Relaxed structures from a DFT study of Al2O3 (R-3c); corundum-type structure, in uniaxial strain normal to (11-20)

They can include metastable forms, forms that only their symmetry keeps from distorting, and reference structures, such as a clean host or a free molecule. Many lattices were held, and may come from another functional.

The crystal (Al2O3), relaxed in r2SCAN with its uniaxial tensile strain held at 1.2% and no other strain:
{"group": "C2/c", "cell": {"a": 8.237, "b": 4.812, "c": 5.126, "beta": 122.39}, "sites": [["Al", "8f", 0.1015, 0.2504, 0.0561], ["O", "4e", 0, 0.0557, 0.25], ["O", "8f", 0.153, 0.4027, 0.7495]]}

The crystal (Al2O3), relaxed in r2SCAN with its uniaxial tensile strain held at 3% and no other strain:
{"group": "C2/c", "cell": {"a": 8.237, "b": 4.898, "c": 5.126, "beta": 122.39}, "sites": [["Al", "8f", 0.1011, 0.2508, 0.557], ["O", "4e", 0, 0.0552, 0.75], ["O", "8f", 0.1528, 0.4018, 0.2487]]}

The crystal (Al2O3), relaxed in r2SCAN with its uniaxial tensile strain held at 6% and no other strain:
{"group": "C2/c", "cell": {"a": 8.237, "b": 5.041, "c": 5.126, "beta": 122.39}, "sites": [["Al", "8f", 0.1004, 0.2514, 0.0583], ["O", "4e", 0, 0.0561, 0.25], ["O", "8f", 0.1524, 0.3995, 0.7478]]}

The crystal (Al2O3), relaxed in r2SCAN with its uniaxial tensile strain held at 9% and no other strain:
{"group": "C2/c", "cell": {"a": 8.237, "b": 5.183, "c": 5.126, "beta": 122.39}, "sites": [["Al", "8f", 0.0999, 0.2518, 0.0592], ["O", "4e", 0, 0.0589, 0.25], ["O", "8f", 0.152, 0.3959, 0.7473]]}

The crystal (Al2O3), relaxed in r2SCAN with its uniaxial tensile strain held at 12% and no other strain:
{"group": "C2/c", "cell": {"a": 8.237, "b": 5.326, "c": 5.126, "beta": 122.39}, "sites": [["Al", "8f", 0.0994, 0.2519, 0.0598], ["O", "4e", 0, 0.0638, 0.25], ["O", "8f", 0.1515, 0.3912, 0.7475]]}

The crystal (Al2O3), relaxed in r2SCAN with its uniaxial tensile strain held at 18% and no other strain:
{"group": "C2/c", "cell": {"a": 8.237, "b": 5.611, "c": 5.126, "beta": 122.39}, "sites": [["Al", "8f", 0.0963, 0.2356, 0.0494], ["O", "4e", 0, 0.0611, 0.25], ["O", "8f", 0.1498, 0.3697, 0.7448]]}

The crystal (Al2O3), relaxed in r2SCAN with its uniaxial tensile strain held at 16.5% and no other strain:
{"group": "C2/c", "cell": {"a": 8.237, "b": 5.54, "c": 5.126, "beta": 122.39}, "sites": [["Al", "8f", 0.0988, 0.2513, 0.0596], ["O", "4e", 0, 0.0747, 0.25], ["O", "8f", 0.1511, 0.3817, 0.7499]]}

The crystal (Al2O3), relaxed in r2SCAN with its uniaxial tensile strain held at 15% and no other strain:
{"group": "C2/c", "cell": {"a": 8.237, "b": 5.469, "c": 5.126, "beta": 122.39}, "sites": [["Al", "8f", 0.0988, 0.2502, 0.5588], ["O", "4e", 0, 0.0688, 0.75], ["O", "8f", 0.1511, 0.3846, 0.2484]]}

The crystal (Al2O3), relaxed in PBEsol with its uniaxial tensile strain held at 1.2% and no other strain:
{"group": "C2/c", "cell": {"a": 8.271, "b": 4.833, "c": 5.141, "beta": 122.43}, "sites": [["Al", "8f", 0.1018, 0.2504, 0.0569], ["O", "4e", 0, 0.0552, 0.25], ["O", "8f", 0.1528, 0.4025, 0.7495]]}

The crystal (Al2O3), relaxed in PBEsol with its uniaxial tensile strain held at 3% and no other strain:
{"group": "C2/c", "cell": {"a": 8.271, "b": 4.919, "c": 5.141, "beta": 122.43}, "sites": [["Al", "8f", 0.1014, 0.2508, 0.0578], ["O", "4e", 0, 0.0545, 0.25], ["O", "8f", 0.1526, 0.4017, 0.7487]]}

The crystal (Al2O3), relaxed in PBEsol with its uniaxial tensile strain held at 6% and no other strain:
{"group": "C2/c", "cell": {"a": 8.271, "b": 5.062, "c": 5.141, "beta": 122.43}, "sites": [["Al", "8f", 0.1008, 0.2513, 0.0591], ["O", "4e", 0, 0.0548, 0.25], ["O", "8f", 0.1522, 0.3996, 0.7475]]}

The crystal (Al2O3), relaxed in PBEsol with its uniaxial tensile strain held at 9% and no other strain:
{"group": "C2/c", "cell": {"a": 8.271, "b": 5.205, "c": 5.141, "beta": 122.43}, "sites": [["Al", "8f", 0.1001, 0.2516, 0.06], ["O", "4e", 0, 0.0571, 0.25], ["O", "8f", 0.1518, 0.3964, 0.7469]]}

The crystal (Al2O3), relaxed in PBEsol with its uniaxial tensile strain held at 12% and no other strain:
{"group": "C2/c", "cell": {"a": 8.271, "b": 5.348, "c": 5.141, "beta": 122.43}, "sites": [["Al", "8f", 0.0997, 0.2517, 0.0604], ["O", "4e", 0, 0.0622, 0.25], ["O", "8f", 0.1513, 0.3915, 0.7473]]}

The crystal (Al2O3), relaxed in PBEsol with its uniaxial tensile strain held at 18% and no other strain:
{"group": "C2/c", "cell": {"a": 8.271, "b": 5.635, "c": 5.141, "beta": 122.43}, "sites": [["Al", "8f", 0.0969, 0.2383, 0.0518], ["O", "4e", 0, 0.0624, 0.25], ["O", "8f", 0.1497, 0.3717, 0.7451]]}

The crystal (Al2O3), relaxed in PBEsol with its uniaxial tensile strain held at 17.25% and no other strain:
{"group": "C2/c", "cell": {"a": 8.271, "b": 5.599, "c": 5.141, "beta": 122.43}, "sites": [["Al", "8f", 0.0972, 0.2416, 0.0537], ["O", "4e", 0, 0.0626, 0.25], ["O", "8f", 0.15, 0.376, 0.7456]]}

The crystal (Al2O3), relaxed in PBEsol with its uniaxial tensile strain held at 16.5% and no other strain:
{"group": "C2/c", "cell": {"a": 8.271, "b": 5.563, "c": 5.141, "beta": 122.43}, "sites": [["Al", "8f", 0.098, 0.2457, 0.0566], ["O", "4e", 0, 0.0659, 0.25], ["O", "8f", 0.1505, 0.3799, 0.7474]]}

The crystal (Al2O3), relaxed in PBEsol with its uniaxial tensile strain held at 15% and no other strain:
{"group": "C2/c", "cell": {"a": 8.271, "b": 5.492, "c": 5.141, "beta": 122.43}, "sites": [["Al", "8f", 0.0988, 0.2498, 0.0591], ["O", "4e", 0, 0.0667, 0.25], ["O", "8f", 0.1509, 0.385, 0.7482]]}

The crystal (Al2O3), relaxed in PBEsol with its uniaxial tensile strain held at 15.75% and no other strain:
{"group": "C2/c", "cell": {"a": 8.271, "b": 5.527, "c": 5.141, "beta": 122.43}, "sites": [["Al", "8f", 0.0984, 0.2477, 0.0579], ["O", "4e", 0, 0.0663, 0.25], ["O", "8f", 0.1507, 0.3825, 0.7478]]}

The crystal (Al2O3), relaxed in PBEsol with its uniaxial tensile strain held at 16.88% and no other strain:
{"group": "C2/c", "cell": {"a": 8.271, "b": 5.581, "c": 5.141, "beta": 122.43}, "sites": [["Al", "8f", 0.0977, 0.2446, 0.0558], ["O", "4e", 0, 0.0656, 0.25], ["O", "8f", 0.1504, 0.3784, 0.7471]]}

The crystal (Al2O3), relaxed in RPBE with its uniaxial tensile strain held at 1.2% and no other strain:
{"group": "C2/c", "cell": {"a": 8.38, "b": 4.896, "c": 5.217, "beta": 122.38}, "sites": [["Al", "8f", 0.1018, 0.2504, 0.057], ["O", "4e", 0, 0.0561, 0.25], ["O", "8f", 0.153, 0.4026, 0.7494]]}

The crystal (Al2O3), relaxed in RPBE with its uniaxial tensile strain held at 3% and no other strain:
{"group": "C2/c", "cell": {"a": 8.38, "b": 4.983, "c": 5.217, "beta": 122.38}, "sites": [["Al", "8f", 0.1013, 0.2509, 0.5578], ["O", "4e", 0, 0.056, 0.75], ["O", "8f", 0.1528, 0.4015, 0.2487]]}

The crystal (Al2O3), relaxed in RPBE with its uniaxial tensile strain held at 6% and no other strain:
{"group": "C2/c", "cell": {"a": 8.38, "b": 5.129, "c": 5.217, "beta": 122.38}, "sites": [["Al", "8f", 0.1006, 0.2514, 0.0589], ["O", "4e", 0, 0.0575, 0.25], ["O", "8f", 0.1524, 0.3989, 0.7477]]}

The crystal (Al2O3), relaxed in RPBE with its uniaxial tensile strain held at 9% and no other strain:
{"group": "C2/c", "cell": {"a": 8.38, "b": 5.274, "c": 5.217, "beta": 122.38}, "sites": [["Al", "8f", 0.1, 0.2518, 0.0598], ["O", "4e", 0, 0.0611, 0.25], ["O", "8f", 0.1519, 0.395, 0.7476]]}

The crystal (Al2O3), relaxed in RPBE with its uniaxial tensile strain held at 12% and no other strain:
{"group": "C2/c", "cell": {"a": 8.38, "b": 5.419, "c": 5.217, "beta": 122.38}, "sites": [["Al", "8f", 0.0995, 0.252, 0.0599], ["O", "4e", 0, 0.0681, 0.25], ["O", "8f", 0.1515, 0.3892, 0.7488]]}

The crystal (Al2O3), relaxed in RPBE with its uniaxial tensile strain held at 18% and no other strain:
{"group": "C2/c", "cell": {"a": 8.38, "b": 5.709, "c": 5.217, "beta": 122.38}, "sites": [["Al", "8f", 0.0986, 0.2512, 0.0594], ["O", "4e", 0, 0.0845, 0.25], ["O", "8f", 0.1511, 0.3761, 0.7531]]}

The crystal (Al2O3), relaxed in RPBE with its uniaxial tensile strain held at 15% and no other strain:
{"group": "C2/c", "cell": {"a": 8.38, "b": 5.564, "c": 5.217, "beta": 122.38}, "sites": [["Al", "8f", 0.0988, 0.2499, 0.0586], ["O", "4e", 0, 0.0735, 0.25], ["O", "8f", 0.1511, 0.3823, 0.7499]]}
